Relaxed surfaces of Sr2MnAs2 (Cmc21)

Miller indices refer to the conventional cell with roughly a = 4.4 Å, b = 16.9 Å, c = 7.3 Å. A slab's termination, or an adsorbate's site, needn't be the most stable one. Unless it was free, the lattice is the bulk crystal's, which may come from another functional.

A (021) slab (16 As, 8 Mn and 16 Sr atoms, net moment 0.1 μB), relaxed in r2SCAN+rVV10 with the first 18 atoms held:
40
Lattice="8.7628 0 0 -2.1919 11.2214 0 0 0 24.6612" pbc="T T F"
As 2.19 2.47 9.909
As 6.571 2.47 9.909
Sr -0.001 4.308 11.307
Sr 4.38 4.308 11.307
Sr 0 0.538 11.359
Sr 4.381 0.538 11.359
As 2.19 6.518 11.365
As 6.571 6.518 11.365
Sr -0.001 7.783 13.297
Sr 4.38 7.783 13.297
As -0.001 10.799 13.399
As 4.38 10.799 13.399
Mn 2.189 5.492 13.933
Mn 6.571 5.492 13.933
As -0.001 4.196 14.323
As 4.38 4.196 14.323
Mn 2.19 10.319 14.663
Mn 6.571 10.319 14.663
Sr -0.001 2.445 7.759
Sr 4.381 2.445 7.759
As -0.001 5.372 7.909
As 4.381 5.372 7.909
As 2.189 10.303 8.567
As 6.57 10.303 8.567
Mn 2.191 0.155 8.855
Mn 6.572 0.155 8.855
Mn 2.19 5.059 8.988
Mn 6.571 5.059 8.988
Sr -0.003 7.99 9.324
Sr 4.378 7.99 9.324
Sr 2.192 2.016 15.263
Sr 6.573 2.016 15.263
As 2.19 7.644 15.683
As 6.572 7.644 15.683
Sr 0 5.821 16.728
Sr 4.381 5.821 16.728
As 0.001 0.508 16.796
As 4.383 0.508 16.796
Sr 0 9.759 17.064
Sr 4.381 9.759 17.064

A (132) slab (24 As, 12 Mn and 24 Sr atoms), relaxed in r2SCAN+rVV10 with the first 20 atoms held:
60
Lattice="10.5162 0 0 5.0409 10.2623 0 0 0 29.7241" pbc="T T F"
Mn 11.635 6.859 12.799
Sr 9.054 4.412 13.382
As 5.81 4.742 13.397
Sr 4.135 7.415 13.822
Mn 8.963 0.712 13.936
Sr 8.806 9.001 13.989
As 12.056 4.768 14.241
As 5.804 9.894 14.247
As 12.051 9.052 14.315
Sr 5.946 1.79 14.375
Mn 3.856 4.579 15.349
Sr 1.275 2.131 15.932
As 8.547 2.461 15.947
Sr 6.873 5.135 16.372
Sr 11.544 6.72 16.538
Mn 6.225 8.693 16.486
As 4.278 2.487 16.791
As 8.542 7.613 16.797
As 4.272 6.772 16.864
Sr 13.725 9.771 16.925
Mn 1.058 1.282 8.169
Sr 14.158 9.05 8.393
As 11.096 9.478 8.39
Sr 4.325 1.681 8.532
As 12.045 3.577 8.869
Sr 8.719 2.97 8.951
Mn 3.612 5.116 9.001
As 6.69 9.378 8.993
As 5.909 4.208 9.109
Sr 11.005 6.556 9.116
Mn 9.025 9.207 10.099
As 13.647 6.99 10.725
Sr 6.392 6.712 10.788
Sr 11.919 9.723 11.323
Mn 6.217 3.017 11.392
Sr 1.076 0.941 11.512
As 9.383 7.08 11.601
As 4.268 1.127 11.689
As 8.58 1.918 11.714
Sr 3.196 4.042 11.881
Mn 6.547 2.284 17.884
As 0.732 0.141 18.465
Sr 3.86 0.035 18.825
Sr 9.542 2.797 18.833
Mn 9.003 6.422 19.012
Sr 3.806 4.402 19.116
As 7.024 0.207 19.242
As 7.027 4.485 19.45
As 11.289 5.205 19.47
Sr 5.956 7.499 19.609
Mn 9.388 0.009 20.384
Sr 11.802 7.923 20.864
As 8.697 7.977 21.046
Mn 11.842 3.18 21.102
As 3.542 2.245 21.29
Sr 6.51 2.082 21.494
Sr 8.996 5.071 21.848
As 9.707 2.039 21.922
As 14.636 8.471 21.977
Sr 6.764 10.211 22.185

A (011) slab (24 As, 12 Mn and 24 Sr atoms), relaxed in r2SCAN+rVV10 with the first 20 atoms held:
60
Lattice="8.7628 0 0 -4.3837 18.1152 0 0 0 25.3186" pbc="T T F"
As -2.193 12.526 11.167
As 2.188 12.526 11.167
Mn -0.002 13.878 11.196
Mn 4.379 13.878 11.196
Sr -0.002 10.275 11.291
Sr 4.38 10.275 11.291
Sr -2.193 16.254 11.299
Sr 2.188 16.254 11.299
Sr -0.001 6.121 11.8
Sr 4.38 6.121 11.8
As 2.191 0.976 12.328
As 6.572 0.976 12.328
As 2.19 8.205 12.537
As 6.571 8.205 12.537
Mn 0 0.128 13.382
Mn 4.381 0.128 13.382
As -0.002 15.478 13.369
As 4.379 15.478 13.369
Sr -2.192 13.192 14.152
Sr 2.189 13.192 14.152
As 0 1.887 7.657
As 4.382 1.887 7.657
Sr -0.001 5.576 7.937
Sr 4.381 5.576 7.937
Sr -2.194 17.735 7.922
Sr 2.187 17.735 7.922
Mn 2.191 2.922 8.236
Mn 6.572 2.922 8.236
Sr -2.194 13.507 8.409
Sr 2.188 13.507 8.409
As -0.001 8.385 8.875
As 4.38 8.385 8.875
As -0.003 15.533 8.932
As 4.378 15.533 8.932
As 2.189 4.79 9.887
As 6.571 4.79 9.887
Mn 2.19 7.725 9.865
Mn 6.571 7.725 9.865
Sr -0.001 2.493 10.85
Sr 4.38 2.493 10.85
Mn 2.191 6.438 14.619
Mn 6.572 6.438 14.619
As 0 5.073 14.658
As 4.381 5.073 14.658
Sr 0 8.866 14.711
Sr 4.381 8.866 14.711
Sr 2.193 2.702 14.924
Sr 6.575 2.702 14.924
Sr -2.19 16.871 15.452
Sr 2.191 16.871 15.452
As 0.003 0.747 15.824
As 4.385 0.747 15.824
As -0.001 11.706 15.837
As 4.381 11.706 15.837
Mn -2.192 10.65 16.615
Mn 2.19 10.65 16.615
As 2.191 8.043 16.754
As 6.572 8.043 16.754
Sr 0 6.213 17.43
Sr 4.382 6.213 17.43

A (011) slab (24 As, 12 Mn and 24 Sr atoms), relaxed in r2SCAN+rVV10 with the first 24 atoms held:
60
Lattice="8.7628 0 0 -4.3837 18.1152 0 0 0 27.0389" pbc="T T F"
Sr -0.001 6.121 11.668
Sr 4.38 6.121 11.668
As 2.191 0.976 12.196
As 6.572 0.976 12.196
As 2.19 8.205 12.405
As 6.571 8.205 12.405
Mn 0 0.128 13.25
Mn 4.381 0.128 13.25
As -0.002 15.478 13.237
As 4.379 15.478 13.237
Sr -2.192 13.192 14.02
Sr 2.189 13.192 14.02
As -0.001 5.083 14.502
As 4.38 5.083 14.502
Mn 2.189 6.436 14.531
Mn 6.571 6.436 14.531
Sr 2.19 2.833 14.626
Sr 6.571 2.833 14.626
Sr -0.001 8.812 14.634
Sr 4.38 8.812 14.634
Sr -2.193 16.793 15.135
Sr 2.188 16.793 15.135
As -0.001 11.648 15.662
As 4.38 11.648 15.662
Sr -0.001 5.476 7.885
Sr 4.381 5.476 7.885
As 0 8.2 8.774
As 4.381 8.2 8.774
Mn 2.19 7.551 9.73
Mn 6.571 7.551 9.73
As 2.191 4.634 9.755
As 6.572 4.634 9.755
Sr -0.001 2.524 10.688
Sr 4.381 2.524 10.688
Sr -0.003 10.248 10.949
Sr 4.379 10.248 10.949
As -2.19 12.728 10.867
As 2.192 12.728 10.867
Sr -2.192 16.143 11.237
Sr 2.19 16.143 11.237
Mn 0.002 13.618 11.493
Mn 4.383 13.618 11.493
As -0.001 0.804 15.689
As 4.381 0.804 15.689
As 2.19 7.862 16.841
As 6.571 7.862 16.841
Mn -2.199 11.097 16.771
Mn 2.183 11.097 16.771
Sr -0.001 5.863 17.305
Sr 4.38 5.863 17.305
Mn -0.001 17.17 17.635
Mn 4.381 17.17 17.635
As -2.193 15.911 18.001
As 2.189 15.911 18.001
Sr -0.003 13.638 18.386
Sr 4.379 13.638 18.386
Sr -0.004 9.613 18.717
Sr 4.377 9.613 18.717
As -2.194 11.539 19.184
As 2.187 11.539 19.184

A (031) slab (40 As, 20 Mn and 40 Sr atoms), relaxed in r2SCAN+rVV10 with the first 46 atoms held:
100
Lattice="8.7628 0 0 -4.3837 28.2174 0 0 0 28.7905" pbc="T T F"
As -2.193 14.41 12.141
As 2.188 14.41 12.141
As -0.001 9.7 12.151
As 4.38 9.7 12.151
Sr -0.003 27.455 12.188
Sr 4.379 27.455 12.188
Sr -0.001 6.724 12.649
Sr 4.38 6.724 12.649
As -0.002 18.063 12.608
As 4.379 18.063 12.608
As -0.002 22.319 13.232
As 4.379 22.319 13.232
Sr -0.002 12.511 13.355
Sr 4.38 12.511 13.355
Mn 2.19 9.48 13.486
Mn 6.571 9.48 13.486
Sr -2.193 20.142 13.615
Sr 2.188 20.142 13.615
Mn 2.189 4.604 13.728
Mn 6.571 4.604 13.728
As -0.001 3.412 14.367
As 4.38 3.412 14.367
Sr -2.192 16.457 14.413
Sr 2.189 16.457 14.413
As -2.193 26.919 14.377
As 2.188 26.919 14.377
As 2.19 7.065 14.834
As 6.571 7.065 14.834
Sr -2.193 23.943 14.875
Sr 2.188 23.943 14.875
As 2.19 11.321 15.458
As 6.571 11.321 15.458
Sr 2.19 1.513 15.581
Sr 6.571 1.513 15.581
Mn -0.002 26.699 15.712
Mn 4.379 26.699 15.712
Sr -0.001 9.143 15.84
Sr 4.38 9.143 15.84
Mn -0.002 21.823 15.954
Mn 4.379 21.823 15.954
Sr 0 5.458 16.639
Sr 4.381 5.458 16.639
As -0.001 15.92 16.603
As 4.38 15.92 16.603
As -2.193 20.631 16.592
As 2.188 20.631 16.592
As -0.001 3.366 7.797
As 4.381 3.366 7.797
Sr 0 0.413 8.268
Sr 4.381 0.413 8.268
Mn 2.19 3.191 8.933
Mn 6.571 3.191 8.933
Sr -0.001 6.012 9.052
Sr 4.38 6.012 9.052
As -0.003 25.486 9.705
As 4.379 25.486 9.705
Mn -2.193 26.566 9.784
Mn 2.189 26.566 9.784
As -2.193 20.509 10.048
As 2.189 20.509 10.048
As 2.191 0.827 10.36
As 6.572 0.827 10.36
Sr -2.193 17.622 10.524
Sr 2.189 17.622 10.524
Sr -2.196 23.336 10.949
Sr 2.186 23.336 10.949
As 2.19 5.096 10.986
As 6.571 5.096 10.986
Mn -0.002 20.412 11.177
Mn 4.379 20.412 11.177
Sr -0.001 2.916 11.353
Sr 4.381 2.916 11.353
Mn -0.002 15.573 12.054
Mn 4.38 15.573 12.054
Sr -0.002 12.916 17.139
Sr 4.38 12.916 17.139
As -0.002 24.31 17.246
As 4.38 24.31 17.246
As 0 0.351 17.443
As 4.382 0.351 17.443
Mn -2.195 15.824 17.938
Mn 2.187 15.824 17.938
Sr -0.001 18.686 17.973
Sr 4.381 18.686 17.973
Mn 2.189 10.569 18.132
Mn 6.571 10.569 18.132
Sr -2.192 26.705 18.141
Sr 2.189 26.705 18.141
Sr -2.192 22.718 18.609
Sr 2.189 22.718 18.609
As -0.001 9.447 18.801
As 4.38 9.447 18.801
As 2.189 13.289 19.481
As 6.57 13.289 19.481
As -2.192 17.549 19.79
As 2.19 17.549 19.79
Sr -0.002 15.594 20.378
Sr 4.379 15.594 20.378
Sr -0.002 11.599 20.715
Sr 4.379 11.599 20.715

A (152) slab (24 As, 12 Mn and 24 Sr atoms), relaxed in r2SCAN+rVV10 with the first 23 atoms held:
60
Lattice="11.4335 0 0 -3.4373 11.1121 0 0 0 27.9258" pbc="T T F"
Sr 0.671 4.18 11.521
As -2.08 9.993 11.563
As 5.815 3.315 12.032
Mn 7.663 8.154 12.184
As 2.034 6.906 12.293
Mn 2.925 9.321 12.349
Sr 4.994 6.355 12.496
Sr 7.565 1.063 13.278
As 5.511 9.309 13.33
Sr -0.436 8.198 13.551
Sr 11.265 0.465 13.687
As 8.514 6.278 13.728
As 1.538 10.712 14.197
Mn 6.823 4.439 14.35
As 1.194 3.191 14.458
Mn 2.085 5.606 14.514
Sr 4.154 2.64 14.661
Sr 3.287 8.46 15.444
As 4.671 5.594 15.496
Sr -1.276 4.483 15.717
As 7.674 2.563 15.894
Sr 6.988 7.862 15.853
As 0.698 6.997 16.363
As 7.854 11.052 7.823
Sr 10.132 2.694 8.022
As 7.244 3.31 8.075
Mn 8.065 5.581 8.224
Mn 1.291 4.637 8.281
As -0.771 5.871 8.77
Sr -2.228 8.63 8.888
Sr 4.75 4.416 9.215
As 2.135 2.606 9.271
Sr 1.806 7.784 9.439
As 6.7 7.042 9.862
Mn 0.496 0.82 10.019
Mn 7.214 1.854 10.099
Sr 5.815 10.055 10.148
As 2.833 10.57 10.162
Sr 8.407 4.716 11.143
As 9.805 1.934 11.185
Sr 3.831 0.808 11.305
Mn 6.031 0.707 16.505
Mn 1.15 1.895 16.625
Sr -0.071 10.022 16.746
As -3.041 10.544 16.776
Sr 9.328 0.864 17.688
Sr 2.409 4.714 17.689
As 3.951 1.85 17.8
Sr 6.137 4.237 17.879
As 3.596 9.968 18.074
As -0.19 3.101 18.445
Mn 1.771 8.057 18.641
Mn -2.551 8.79 18.606
As 7.777 6.63 18.706
Sr -0.61 6.038 19.53
Sr 1.548 0.899 19.575
Sr 5.104 7.814 19.685
As -0.4 9.252 19.799
Sr 5.228 0.101 20.006
As 2.624 6.342 20.194

A (001) slab (16 As, 8 Mn and 16 Sr atoms), relaxed in r2SCAN+rVV10 with the first 16 atoms held:
40
Lattice="8.4981 0 0 2.2601 8.4663 0 0 0 29.6017" pbc="T T F"
Sr 5.79 2.99 12.817
Sr 6.92 7.223 12.817
As 7.547 0.254 13.073
As 8.677 4.487 13.073
As 3.203 1.412 13.655
As 4.333 5.646 13.655
Mn 2.596 3.842 14.253
Mn 3.726 8.075 14.253
Sr 8.49 2.27 15.349
Sr 9.62 6.503 15.349
Sr 3.838 1.244 16.642
Sr 4.968 5.477 16.642
As 2.082 3.979 16.897
As 3.212 8.212 16.897
As 6.425 2.821 17.479
As 7.555 7.054 17.479
Sr 8.573 2.248 7.736
Sr 9.703 6.481 7.736
Sr 3.851 1.239 9.148
Sr 4.981 5.473 9.148
As 2.09 3.978 9.222
As 3.22 8.211 9.222
As 6.461 2.81 9.787
As 7.591 7.044 9.787
Mn 7.062 0.383 10.469
Mn 8.192 4.616 10.469
Sr 1.137 1.964 11.577
Sr 2.267 6.197 11.577
Mn 6.995 0.401 18.084
Mn 8.125 4.634 18.084
Sr 1.11 1.971 19.131
Sr 2.241 6.205 19.131
As 7.561 0.252 20.613
As 8.691 4.485 20.613
Sr 5.9 2.96 20.685
Sr 7.03 7.193 20.685
As 3.18 1.419 21.288
As 4.31 5.652 21.288
Mn 2.51 3.865 21.542
Mn 3.64 8.098 21.542

A (043) slab (40 As, 20 Mn and 40 Sr atoms, net moment 0.4 μB), relaxed in r2SCAN+rVV10 with the first 48 atoms held:
100
Lattice="8.7628 0 0 2.1872 28.9957 0 0 0 28.4215" pbc="T T F"
As 4.379 14.968 12.014
As 8.761 14.968 12.014
Sr 4.378 26.503 12.032
Sr 8.759 26.503 12.032
As 2.19 7.649 12.058
As 6.571 7.649 12.058
Mn 2.187 24.131 12.214
Mn 6.569 24.131 12.214
As 4.378 22.785 12.346
As 8.759 22.785 12.346
As 2.191 0.446 12.714
As 6.572 0.446 12.714
Sr 2.188 20.565 12.739
Sr 6.569 20.565 12.739
Sr 2.189 12.792 13.064
Sr 6.57 12.792 13.064
Sr 2.188 16.502 13.741
Sr 6.57 16.502 13.741
Mn 2.187 28.727 13.862
Mn 6.569 28.727 13.862
Sr 4.38 8.517 14.198
Sr 8.762 8.517 14.198
As 4.379 18.659 14.224
As 8.76 18.659 14.224
As 2.187 25.979 14.18
As 6.569 25.979 14.18
Mn 2.189 6.146 14.38
Mn 6.571 6.146 14.38
As 4.38 4.8 14.512
As 8.762 4.8 14.512
Sr 2.19 2.58 14.905
Sr 6.571 2.58 14.905
As 4.38 11.457 14.88
As 8.762 11.457 14.88
Sr 4.379 23.803 15.23
Sr 8.76 23.803 15.23
Sr 4.378 27.512 15.907
Sr 8.759 27.512 15.907
Mn 2.19 10.741 16.028
Mn 6.571 10.741 16.028
As 2.19 7.993 16.346
As 6.571 7.993 16.346
As 4.381 0.674 16.39
As 8.763 0.674 16.39
Sr 2.188 19.528 16.364
Sr 6.57 19.528 16.364
Mn 4.379 17.156 16.546
Mn 8.76 17.156 16.546
Sr 4.381 4.409 7.869
Sr 8.763 4.409 7.869
As 4.381 7.225 8.432
As 8.763 7.225 8.432
Mn 2.19 6.707 9.445
Mn 6.571 6.707 9.445
As 2.191 3.808 9.834
As 6.572 3.808 9.834
Sr 2.189 15.443 9.935
Sr 6.57 15.443 9.935
As 2.189 11.92 10.03
As 6.571 11.92 10.03
Sr 4.378 9.526 10.352
Sr 8.76 9.526 10.352
Mn 4.38 12.932 10.504
Mn 8.762 12.932 10.504
As 2.188 18.288 10.707
As 6.57 18.288 10.707
Sr 4.381 1.852 11.044
Sr 8.762 1.852 11.044
Sr 4.381 5.564 11.513
Sr 8.762 5.564 11.513
Mn 4.379 17.753 11.66
Mn 8.76 17.753 11.66
As 2.188 15.79 16.657
As 6.569 15.79 16.657
As 2.189 22.482 17.029
As 6.57 22.482 17.029
Sr 4.38 5.997 17.187
Sr 8.762 5.997 17.187
Sr 4.381 13.488 17.164
Sr 8.763 13.488 17.164
Mn 4.377 22 18.186
Mn 8.759 22 18.186
Sr 4.381 9.732 18.286
Sr 8.763 9.732 18.286
As 2.191 11.708 18.393
As 6.572 11.708 18.393
Mn 2.187 28.108 18.414
Mn 6.569 28.108 18.414
As 4.379 18.868 18.67
As 8.76 18.868 18.67
As 4.377 26.902 18.865
As 8.758 26.902 18.865
Sr 2.188 16.902 19.334
Sr 6.57 16.902 19.334
Sr 2.187 24.722 19.496
Sr 6.568 24.722 19.496
Sr 2.188 20.759 20.304
Sr 6.569 20.759 20.304
As 4.378 22.743 20.535
As 8.76 22.743 20.535

A (041) slab (24 As, 12 Mn and 24 Sr atoms), relaxed in r2SCAN+rVV10 with the first 26 atoms held:
60
Lattice="8.7628 0 0 -2.1919 17.3621 0 0 0 27.6289" pbc="T T F"
Sr -0.001 1.966 11.43
Sr 4.38 1.966 11.43
Sr -0.001 5.897 12.193
Sr 4.38 5.897 12.193
Sr -0.002 11.727 12.151
Sr 4.38 11.727 12.151
Mn 2.19 8.738 12.669
Mn 6.571 8.738 12.669
Sr 2.189 15.776 12.694
Sr 6.57 15.776 12.694
Mn 2.189 3.933 13.534
Mn 6.571 3.933 13.534
As -0.001 2.833 14.32
As 4.38 2.833 14.32
As 2.19 6.515 14.316
As 6.571 6.515 14.316
As 2.19 10.817 14.389
As 6.571 10.817 14.389
As -0.001 15.525 14.934
As 4.38 15.525 14.934
Sr -0.001 8.706 15.047
Sr 4.38 8.706 15.047
Sr 2.19 1.105 15.768
Sr 6.571 1.105 15.768
Sr -0.001 12.637 15.81
Sr 4.38 12.637 15.81
As -0.002 1.969 7.804
As 4.379 1.969 7.804
Sr -0.002 4.735 8.719
Sr 4.379 4.735 8.719
Sr 2.191 16.471 8.662
Sr 6.572 16.471 8.662
Mn 2.188 1.938 8.97
Mn 6.57 1.938 8.97
Mn 0 14.632 10.401
Mn 4.382 14.632 10.401
As 2.191 13.551 10.469
As 6.572 13.551 10.469
As -0.001 17.155 10.677
As 4.381 17.155 10.677
As 2.189 4.083 10.756
As 6.57 4.083 10.756
As -0.001 8.752 11.477
As 4.38 8.752 11.477
Sr -0.001 5.238 16.087
Sr 4.38 5.238 16.087
Mn 2.185 15.596 16.263
Mn 6.567 15.596 16.263
Mn 2.19 10.472 17.133
Mn 6.571 10.472 17.133
As -0.002 0.25 17.769
As 4.379 0.25 17.769
As -0.001 9.471 17.931
As 4.38 9.471 17.931
As 2.189 13.37 18.074
As 6.571 13.37 18.074
Sr -0.002 15.786 18.669
Sr 4.379 15.786 18.669
Sr -0.001 11.866 19.532
Sr 4.38 11.866 19.532

A (113) slab (40 As, 20 Mn and 40 Sr atoms), relaxed in r2SCAN+rVV10 with the first 40 atoms held:
100
Lattice="15.682 0 0 -5.5386 16.0672 0 0 0 25.9642" pbc="T T F"
Mn 12.267 6.26 11.006
Mn 9.497 14.294 11.006
Sr 0.314 1.312 11.134
As 3.295 5.718 11.059
Sr -2.455 9.345 11.134
As 0.526 13.751 11.059
As 3.426 1.369 11.159
As 0.657 9.402 11.159
As 11.08 4.014 11.425
As 8.311 12.048 11.425
Sr 10.237 0.988 11.521
Sr 7.468 9.021 11.521
Sr 0.26 6.213 11.712
Sr -2.509 14.247 11.712
Sr 5.862 3.205 12.068
Sr 3.092 11.239 12.068
Mn 2.692 3.672 12.502
As 7.321 5.918 12.512
Mn -0.078 11.706 12.502
As 4.551 13.952 12.512
As 0.234 3.468 13.243
Mn 9.206 4.011 13.191
As -2.535 11.502 13.243
Mn 6.437 12.045 13.191
Sr 10.166 7.096 13.318
As -2.404 7.153 13.343
Sr 7.397 15.13 13.318
As -5.173 15.187 13.343
As 8.02 1.765 13.609
As 5.25 9.799 13.609
Sr 4.407 6.772 13.705
Sr 1.638 14.806 13.705
Sr 12.881 3.964 13.896
Sr 10.112 11.998 13.896
Sr 2.801 0.956 14.252
Sr 0.032 8.99 14.252
Mn -0.369 1.423 14.686
As 4.26 3.669 14.697
Mn -3.138 9.457 14.686
As 1.491 11.703 14.697
Sr 12.159 7.812 7.622
Sr 9.39 15.846 7.622
As 0.676 2.268 8.165
As -2.093 10.302 8.165
Mn 11.413 0.378 8.494
Mn 8.644 8.412 8.494
As 6.462 7.739 8.829
As 3.692 15.773 8.829
Sr 3.341 3.675 8.864
Sr 0.572 11.709 8.864
Mn 2.273 0.513 9.002
Mn -0.496 8.546 9.002
As 6.366 3.579 9.081
As 3.597 11.613 9.081
As -1.57 6.304 9.256
As -4.339 14.338 9.256
Sr 13.556 3.344 9.407
Sr 10.786 11.377 9.407
Sr 6.307 0.55 9.589
Sr 3.538 8.584 9.589
Sr 8.779 5.233 9.796
Sr 6.01 13.266 9.796
As 13.178 0.111 10.155
As 10.409 8.145 10.155
Mn 5.736 5.786 10.268
Mn 2.967 13.82 10.268
Mn 6.184 1.705 15.37
Mn 3.415 9.738 15.37
As 12.919 1.214 15.528
As 10.198 4.94 15.453
As 10.149 9.247 15.528
As 7.428 12.974 15.453
Sr 7.06 4.785 15.692
Sr 4.291 12.819 15.692
Sr 1.344 4.528 15.822
Sr -1.425 12.562 15.822
As 2.136 7.559 15.919
As -0.633 15.593 15.919
Sr 9.76 1.915 16.238
Sr 6.99 9.949 16.238
Sr 12.486 6.709 16.496
Mn 9.176 7.104 16.496
Sr 9.717 14.742 16.496
Mn 6.407 15.138 16.496
As 1.174 1.376 16.89
As -1.596 9.409 16.89
Mn -0.033 7.382 17.214
Mn -2.802 15.416 17.214
As 7.037 7.178 17.512
As 4.268 15.211 17.512
Sr 4.061 2.454 17.583
Sr 1.292 10.488 17.583
As 6.994 2.47 17.653
As 4.225 10.503 17.653
As -0.925 5.223 17.764
As -3.694 13.257 17.764
Sr 14.215 2.419 17.985
Sr 11.446 10.453 17.985
Sr 4.268 7.629 18.151
Sr 1.499 15.663 18.151

A (152) slab (24 As, 12 Mn and 24 Sr atoms), relaxed in r2SCAN+rVV10 with the first 23 atoms held:
60
Lattice="11.4335 0 0 -3.4373 11.1121 0 0 0 28.2423" pbc="T T F"
As 6.296 3.38 11.879
Mn 8.143 8.219 12.032
As 2.514 6.971 12.14
Mn 3.406 9.386 12.196
Sr 5.474 6.42 12.343
Sr 8.045 1.128 13.126
As 5.992 9.374 13.178
Sr 0.044 8.263 13.399
Sr 0.312 0.531 13.535
As 8.995 6.343 13.576
As 2.019 10.778 14.045
Mn 7.303 4.504 14.197
As 1.675 3.256 14.306
Mn 2.566 5.671 14.362
Sr 4.634 2.706 14.509
As 5.152 5.659 15.344
Sr 3.768 8.525 15.292
Sr -0.796 4.548 15.565
As 8.155 2.628 15.742
Sr 7.468 7.928 15.7
As 1.179 7.063 16.211
Mn 6.463 0.789 16.363
As -2.603 10.654 16.472
As 7.797 3.354 7.882
Sr -0.742 2.711 7.987
Mn 8.577 5.641 8.031
Mn 1.751 4.75 8.179
As -0.318 6.014 8.54
Sr -1.846 8.766 8.684
As 2.541 2.638 9.036
Sr 5.252 4.443 9.04
Sr 2.245 7.872 9.321
As 7.182 7.133 9.623
Mn 7.658 1.928 9.936
As 3.306 10.646 9.973
Mn 1.005 0.966 10.129
Sr 6.246 10.099 10.118
As 10.266 1.989 10.971
Sr 8.878 4.812 10.988
Sr 4.345 0.871 11.207
As -1.589 10.045 11.347
Sr 1.196 4.232 11.468
Mn 1.636 1.965 16.531
Sr 0.318 10.114 16.629
Sr 2.86 4.829 17.605
As 4.379 1.972 17.656
Sr 6.655 4.302 17.718
Sr 9.844 0.809 17.805
As 3.904 10.021 17.842
As 0.285 3.263 18.249
Mn 2.127 8.178 18.444
As 8.147 6.785 18.512
Mn -2.429 9.088 18.696
Sr -0.32 6.166 19.325
As 0.056 9.287 19.593
Sr 1.853 1.019 19.653
Sr 5.573 8.101 19.695
Sr 5.66 0.161 19.862
As 2.831 6.629 20.139
As 7.542 10.28 20.265
